Relaxed point defects in AgGaSe2 (I-42d)

Each is one defect in a periodic cell, named by the atoms that it adds and removes. Nearby atoms may have rearranged, and its site needn't be the most stable one. Unless it was free, the lattice is the bulk crystal's, which may come from another functional.

Zn in place of one Ga atom (Ag12Ga11Se24Zn, charge +1), relaxed in r2SCAN:
48
Lattice="-9.0244 3.0081 -5.4973 -3.0081 9.0244 5.4973 3.0081 9.0244 -5.4973" pbc="T T T"
Ag -6.017 8.967 -8.398
Se -5.12 11.167 -7.145
Se -6.925 12.882 -7.131
Se -7.52 7.382 -6.927
Ga -5.976 6.106 -5.588
Ag -9.018 8.994 -5.493
Ga -6.042 18.038 -5.48
Ag -2.68 8.674 -5.041
Zn -6.029 11.986 -4.892
Se -7.352 4.645 -4.27
Se 1.346 7.441 -4.321
Se -4.777 7.584 -4.097
Se -7.265 16.496 -4.085
Se -1.203 10.542 -4.024
Se -4.586 13.613 -4.05
Se -7.481 10.439 -3.933
Ga -6.133 3.168 -2.843
Ag -9.034 6.101 -2.796
Ag -3.027 6.078 -2.801
Ga 0.126 8.87 -2.85
Ag -3.111 11.883 -2.755
Ga -5.95 15.005 -2.689
Ga -6.107 8.998 -2.633
Ag -9.071 12.077 -2.588
Se -1.561 13.671 -1.505
Se -1.501 1.721 -1.432
Se -4.542 4.307 -1.407
Se -1.429 7.716 -1.397
Se -4.466 16.399 -1.404
Se -7.545 7.644 -1.268
Se -10.565 10.287 -1.337
Se -4.562 10.3 -1.291
Se -7.466 13.736 -1.319
Ga -3.013 2.994 -0.051
Ga -3.033 14.968 -0.109
Ag -5.905 6.034 0.015
Ga -2.945 9.031 -0.022
Ag -6.068 11.952 0.138
Ag -0.246 12.405 0.292
Se -1.72 4.498 1.345
Se -4.255 7.55 1.371
Se -1.64 10.522 1.385
Se -4.336 13.546 1.351
Se -7.845 10.53 1.474
Ga -3.004 6.002 2.733
Ag -5.984 9.062 2.684
Ga -2.995 12.056 2.706
Ag -2.993 9.082 5.419

Zn in place of one Ga atom (Ag24Ga23Se48Zn, charge -1), relaxed in r2SCAN:
96
Lattice="-9.0244 -9.0244 -5.4973 -9.0244 9.0244 5.4973 -6.0163 6.0163 -10.9947" pbc="T T T"
Se -13.339 -1.511 -15.114
Ag -15.063 -0.013 -13.736
Se -13.543 -4.339 -12.39
Se -19.558 1.688 -12.372
Se -13.529 1.684 -12.37
Ag -18.035 -0.011 -11.008
Ag -12.037 -0.021 -10.952
Ga -15.043 2.983 -10.997
Ga -9.02 3.026 -10.986
Ag -12.038 5.998 -10.995
Ag -6.028 6.017 -10.98
Se -10.345 -4.525 -9.629
Se -13.719 -1.5 -9.608
Se -16.346 1.496 -9.609
Se -10.332 1.51 -9.629
Se -19.733 4.509 -9.642
Se -13.735 4.496 -9.622
Se -7.73 4.523 -9.606
Se -16.357 7.524 -9.614
Se -10.361 7.52 -9.649
Ag -12.038 -2.999 -8.257
Ga -14.992 -0.02 -8.263
Ag -18.051 2.996 -8.251
Ga -15.043 6.007 -8.253
Ag -12.044 9.021 -8.252
Ga -9.032 0.004 -8.245
Ag -12.026 3.01 -8.238
Ag -6.022 3.002 -8.239
Ga -21.084 5.96 -8.236
Ga -9.019 6.073 -8.231
Ag -18.064 9.015 -8.229
Se -10.538 -7.331 -6.871
Se -16.538 -1.306 -6.879
Se -10.521 -1.316 -6.861
Se -13.539 1.327 -6.856
Se -7.536 1.308 -6.868
Se -16.55 4.704 -6.871
Se -10.527 4.71 -6.881
Se -19.57 7.312 -6.883
Se -13.544 7.32 -6.873
Se -7.536 7.339 -6.882
Se -16.555 10.726 -6.873
Ag -9.019 -3.013 -5.492
Ga -12.039 0.001 -5.504
Ga -6.018 0.013 -5.495
Ag -15.044 3.013 -5.487
Ag -9.026 3.026 -5.46
Ag -3.047 3.017 -5.529
Ga -18.071 6.014 -5.505
Ga -12.016 6.02 -5.502
Zn -6.016 6.018 -5.505
Ag -15.057 9.018 -5.5
Ga -12.032 12.027 -5.503
Se -10.726 -4.509 -4.135
Se -13.352 -1.505 -4.13
Se -7.328 -1.503 -4.125
Se -16.744 1.5 -4.123
Se -10.73 1.496 -4.121
Se -4.718 1.505 -4.107
Se -13.341 4.522 -4.124
Se -7.342 4.507 -4.119
Se -16.752 7.513 -4.122
Se -10.72 7.521 -4.111
Se -13.353 10.518 -4.141
Ga -12.043 -3.016 -2.758
Ga -6.025 -3.02 -2.753
Ag -3.024 -0.001 -2.752
Ga -18.063 3.003 -2.755
Ga -12.036 3.006 -2.752
Ga -6.075 3.024 -2.767
Ga -12.039 9.024 -2.756
Ag -15.049 -0.004 -2.747
Ag -9.032 -0.006 -2.745
Ag -15.052 6.014 -2.747
Ag -9.015 5.999 -2.745
Se -10.529 -1.716 -1.382
Se -4.52 -1.71 -1.382
Se -13.54 1.695 -1.374
Se -7.526 1.676 -1.356
Se -16.552 4.308 -1.379
Se -10.551 4.318 -1.363
Se -4.521 4.304 -1.392
Se -13.546 7.715 -1.375
Se -10.539 10.328 -1.372
Ag -12.024 -0.001 -0.005
Ga -15.055 2.994 0.005
Ga -9.031 3.003 -0.01
Ga -3.026 3.013 -0.01
Ag -12.047 6.019 0.01
Ag -6.019 6.006 -0.014
Ga -9.017 9.019 -0.02
Se -13.735 4.501 1.374
Se -7.727 4.512 1.371
Se -10.34 7.528 1.367
Ga -9.038 6.019 2.744
Se -7.534 7.322 4.125

Zn in place of one Ga atom (Ag24Ga23Se48Zn, atomic moments summing to 0.8 μB), relaxed in r2SCAN:
96
Lattice="-9.0244 -9.0244 -5.4973 -9.0244 9.0244 5.4973 -6.0163 6.0163 -10.9947" pbc="T T T"
Se -13.345 -1.513 -15.111
Ag -15.062 -0.01 -13.746
Se -13.545 -4.339 -12.389
Se -19.558 1.686 -12.365
Se -13.532 1.68 -12.374
Zn -15.043 -3.002 -11.001
Ag -12.044 -0.019 -10.953
Ga -15.044 2.986 -10.995
Ga -9.017 3.023 -10.989
Ag -18.039 6.012 -10.995
Ag -12.038 5.998 -10.991
Ag -6.023 6.014 -10.979
Se -10.349 -4.526 -9.625
Se -13.712 -1.505 -9.605
Se -16.351 1.494 -9.612
Se -10.336 1.509 -9.632
Se -19.729 4.507 -9.636
Se -13.729 4.495 -9.617
Se -7.721 4.52 -9.603
Se -16.358 7.523 -9.614
Se -10.365 7.523 -9.648
Ag -12.035 -2.998 -8.256
Ga -14.995 -0.017 -8.262
Ga -9.032 0.001 -8.249
Ag -18.048 2.994 -8.249
Ag -12.023 3.009 -8.237
Ag -6.014 3.001 -8.243
Ga -21.079 5.965 -8.234
Ga -15.044 6.007 -8.25
Ga -9.022 6.068 -8.238
Ag -18.061 9.011 -8.228
Ag -12.041 9.022 -8.248
Se -10.536 -7.34 -6.868
Se -16.538 -1.309 -6.882
Se -10.523 -1.321 -6.862
Se -13.54 1.328 -6.856
Se -7.533 1.313 -6.869
Se -16.551 4.699 -6.87
Se -10.52 4.706 -6.877
Se -19.573 7.316 -6.876
Se -13.539 7.319 -6.871
Se -7.535 7.345 -6.887
Se -16.552 10.721 -6.873
Ag -9.019 -3.013 -5.49
Ga -12.043 -0.003 -5.499
Ga -6.013 0.009 -5.495
Ag -15.045 3.012 -5.483
Ag -9.018 3.02 -5.46
Ag -3.042 3.022 -5.537
Ga -18.067 6.013 -5.5
Ga -12.019 6.015 -5.497
Ag -15.052 9.017 -5.502
Ag -9.01 9.008 -5.514
Ga -12.035 12.031 -5.5
Se -10.725 -4.51 -4.134
Se -13.358 -1.509 -4.127
Se -7.33 -1.505 -4.126
Se -16.74 1.497 -4.124
Se -10.722 1.492 -4.121
Se -4.711 1.51 -4.111
Se -13.344 4.518 -4.12
Se -7.345 4.509 -4.121
Se -16.743 7.512 -4.119
Se -10.711 7.519 -4.11
Se -13.356 10.517 -4.137
Ga -12.044 -3.015 -2.754
Ga -6.018 -3.019 -2.752
Ag -3.022 -0.002 -2.753
Ga -18.063 2.996 -2.753
Ga -6.072 3.02 -2.764
Ga -12.036 9.024 -2.752
Ag -15.049 -0.004 -2.745
Ag -9.025 -0.007 -2.741
Ga -12.037 3.003 -2.749
Ag -15.05 6.008 -2.74
Ag -9.012 5.994 -2.747
Se -10.529 -1.712 -1.381
Se -4.518 -1.703 -1.379
Se -13.539 1.689 -1.37
Se -7.523 1.672 -1.353
Se -16.556 4.307 -1.375
Se -10.546 4.319 -1.364
Se -4.524 4.311 -1.394
Se -13.542 7.709 -1.374
Se -10.535 10.33 -1.367
Ga -15.052 2.994 0.007
Ga -9.027 3.003 -0.004
Ga -3.024 3.008 -0.015
Ag -12.043 6.016 0.012
Ag -6.022 6.009 -0.012
Ga -9.019 9.014 -0.013
Se -13.728 4.5 1.376
Se -7.719 4.512 1.375
Se -10.344 7.524 1.37
Ga -9.035 6.018 2.745
Se -7.532 7.325 4.126
